Relaxed crystal structures

Fe2PdSn (I4/mmm), relaxed in r2SCAN:
{"group": "I4/mmm", "cell": {"a": 3.784, "c": 8.385}, "sites": [["Fe", "4d", 0, 0.5, 0.25], ["Pd", "2a", 0, 0, 0], ["Sn", "2b", 0, 0, 0.5]]}

Fe2PdSn (F-43m), relaxed in r2SCAN:
{"group": "F-43m", "cell": {"a": 6.195}, "sites": [["Sn", "4a", 0, 0, 0], ["Fe", "4b", 0.5, 0.5, 0.5], ["Fe", "4c", 0.25, 0.25, 0.25], ["Pd", "4d", 0.75, 0.75, 0.75]]}

Fe2PdSn (Cmcm), relaxed in r2SCAN:
{"group": "Cmcm", "cell": {"a": 5.457, "b": 10.021, "c": 4.406}, "sites": [["Sn", "4c", 0, 0.3317, 0.25], ["Pd", "4c", 0, 0.8237, 0.25], ["Fe", "8g", 0.2348, 0.0673, 0.25]]}

Fe2PdSn (P3m1), relaxed in r2SCAN:
{"group": "P3m1", "cell": {"a": 4.123, "c": 21.519}, "sites": [["Fe", "1b", "1/3", "2/3", 0], ["Fe", "1c", "2/3", "1/3", 0.0392], ["Fe", "1a", 0, 0, 0.079], ["Fe", "1b", "1/3", "2/3", 0.1148], ["Fe", "1c", "2/3", "1/3", 0.1531], ["Fe", "1a", 0, 0, 0.1922], ["Fe", "1b", "1/3", "2/3", 0.2293], ["Fe", "1c", "2/3", "1/3", 0.2651], ["Fe", "1a", 0, 0, 0.3087], ["Fe", "1b", "1/3", "2/3", 0.3392], ["Sn", "1c", "2/3", "1/3", 0.3898], ["Pd", "1a", 0, 0, 0.4453], ["Sn", "1b", "1/3", "2/3", 0.5127], ["Pd", "1a", 0, 0, 0.5753], ["Sn", "1c", "2/3", "1/3", 0.6397], ["Pd", "1a", 0, 0, 0.7032], ["Sn", "1b", "1/3", "2/3", 0.7683], ["Pd", "1a", 0, 0, 0.8311], ["Sn", "1c", "2/3", "1/3", 0.899], ["Pd", "1a", 0, 0, 0.9601]]}

Fe2PdSn (P3m1), relaxed in r2SCAN:
{"group": "P3m1", "cell": {"a": 4.166, "c": 16.701}, "sites": [["Fe", "1b", "1/3", "2/3", 0], ["Fe", "1c", "2/3", "1/3", 0.0401], ["Fe", "1a", 0, 0, 0.0954], ["Fe", "1b", "1/3", "2/3", 0.1419], ["Fe", "1c", "2/3", "1/3", 0.1904], ["Fe", "1a", 0, 0, 0.2385], ["Fe", "1b", "1/3", "2/3", 0.2892], ["Fe", "1c", "2/3", "1/3", 0.3388], ["Pd", "1a", 0, 0, 0.3908], ["Sn", "1b", "1/3", "2/3", 0.4591], ["Pd", "1c", "2/3", "1/3", 0.533], ["Sn", "1a", 0, 0, 0.6184], ["Pd", "1c", "2/3", "1/3", 0.6994], ["Sn", "1b", "1/3", "2/3", 0.7806], ["Pd", "1c", "2/3", "1/3", 0.8664], ["Sn", "1a", 0, 0, 0.9359]]}

Fe2PdSn (P3m1), relaxed in r2SCAN:
{"group": "P3m1", "cell": {"a": 4.092, "c": 48.231}, "sites": [["Fe", "1b", "1/3", "2/3", 0], ["Fe", "1c", "2/3", "1/3", 0.0173], ["Fe", "1a", 0, 0, 0.0349], ["Fe", "1b", "1/3", "2/3", 0.0515], ["Fe", "1c", "2/3", "1/3", 0.0687], ["Fe", "1a", 0, 0, 0.0858], ["Fe", "1b", "1/3", "2/3", 0.1028], ["Fe", "1c", "2/3", "1/3", 0.1197], ["Fe", "1a", 0, 0, 0.137], ["Fe", "1b", "1/3", "2/3", 0.1539], ["Fe", "1c", "2/3", "1/3", 0.1711], ["Fe", "1a", 0, 0, 0.1882], ["Fe", "1b", "1/3", "2/3", 0.2051], ["Fe", "1c", "2/3", "1/3", 0.2223], ["Fe", "1a", 0, 0, 0.2395], ["Fe", "1b", "1/3", "2/3", 0.2564], ["Fe", "1c", "2/3", "1/3", 0.2733], ["Fe", "1a", 0, 0, 0.2907], ["Fe", "1b", "1/3", "2/3", 0.3076], ["Fe", "1c", "2/3", "1/3", 0.3238], ["Fe", "1a", 0, 0, 0.3432], ["Fe", "1b", "1/3", "2/3", 0.3568], ["Pd", "1a", 0, 0, 0.4051], ["Pd", "1a", 0, 0, 0.4636], ["Pd", "1a", 0, 0, 0.5211], ["Pd", "1a", 0, 0, 0.5786], ["Pd", "1a", 0, 0, 0.6361], ["Pd", "1a", 0, 0, 0.6936], ["Pd", "1a", 0, 0, 0.7511], ["Pd", "1a", 0, 0, 0.8086], ["Pd", "1a", 0, 0, 0.866], ["Pd", "1a", 0, 0, 0.9235], ["Pd", "1a", 0, 0, 0.9816], ["Sn", "1c", "2/3", "1/3", 0.3797], ["Sn", "1b", "1/3", "2/3", 0.4353], ["Sn", "1c", "2/3", "1/3", 0.4926], ["Sn", "1b", "1/3", "2/3", 0.55], ["Sn", "1c", "2/3", "1/3", 0.6074], ["Sn", "1b", "1/3", "2/3", 0.6649], ["Sn", "1c", "2/3", "1/3", 0.7222], ["Sn", "1b", "1/3", "2/3", 0.7798], ["Sn", "1c", "2/3", "1/3", 0.8373], ["Sn", "1b", "1/3", "2/3", 0.8953], ["Sn", "1c", "2/3", "1/3", 0.9541]]}

Fe2PdSn (P21/m), relaxed in r2SCAN:
{"group": "P2_1/m", "cell": {"a": 5.901, "b": 4.082, "c": 21.007, "beta": 90.38}, "sites": [["Sn", "2e", 0.3034, 0.75, 0.0296], ["Pd", "2e", 0.0112, 0.25, 0.0619], ["Pd", "2e", 0.5098, 0.25, 0.0928], ["Sn", "2e", 0.8043, 0.75, 0.1248], ["Sn", "2e", 0.1991, 0.25, 0.1861], ["Pd", "2e", 0.485, 0.75, 0.2163], ["Pd", "2e", 0.0075, 0.75, 0.2507], ["Sn", "2e", 0.7163, 0.25, 0.2622], ["Fe", "2e", 0.4861, 0.25, 0.3657], ["Fe", "2e", 1.0092, 0.25, 0.3595], ["Fe", "2e", 0.2536, 0.75, 0.3535], ["Fe", "2e", 0.7407, 0.75, 0.356], ["Fe", "2e", 0.245, 0.25, 0.4546], ["Fe", "2e", 0.7521, 0.25, 0.4531], ["Fe", "2e", 0.4974, 0.75, 0.4522], ["Fe", "2e", 1.0001, 0.75, 0.4506]]}

Fe2PdSn (P3m1), relaxed in r2SCAN:
{"group": "P3m1", "cell": {"a": 4.083, "c": 26.453}, "sites": [["Fe", "1a", 0, 0, 0], ["Fe", "1a", 0, 0, 0.0893], ["Fe", "1a", 0, 0, 0.182], ["Fe", "1a", 0, 0, 0.2744], ["Fe", "1b", "1/3", "2/3", 0.0251], ["Fe", "1b", "1/3", "2/3", 0.1194], ["Fe", "1b", "1/3", "2/3", 0.2123], ["Fe", "1b", "1/3", "2/3", 0.3063], ["Fe", "1c", "2/3", "1/3", 0.0567], ["Fe", "1c", "2/3", "1/3", 0.1504], ["Fe", "1c", "2/3", "1/3", 0.2439], ["Fe", "1c", "2/3", "1/3", 0.3378], ["Pd", "1a", 0, 0, 0.3716], ["Pd", "1a", 0, 0, 0.4778], ["Pd", "1a", 0, 0, 0.5828], ["Pd", "1a", 0, 0, 0.6876], ["Pd", "1a", 0, 0, 0.7924], ["Pd", "1a", 0, 0, 0.898], ["Sn", "1b", "1/3", "2/3", 0.4216], ["Sn", "1b", "1/3", "2/3", 0.6351], ["Sn", "1b", "1/3", "2/3", 0.845], ["Sn", "1c", "2/3", "1/3", 0.5294], ["Sn", "1c", "2/3", "1/3", 0.7398], ["Sn", "1c", "2/3", "1/3", 0.9522]]}
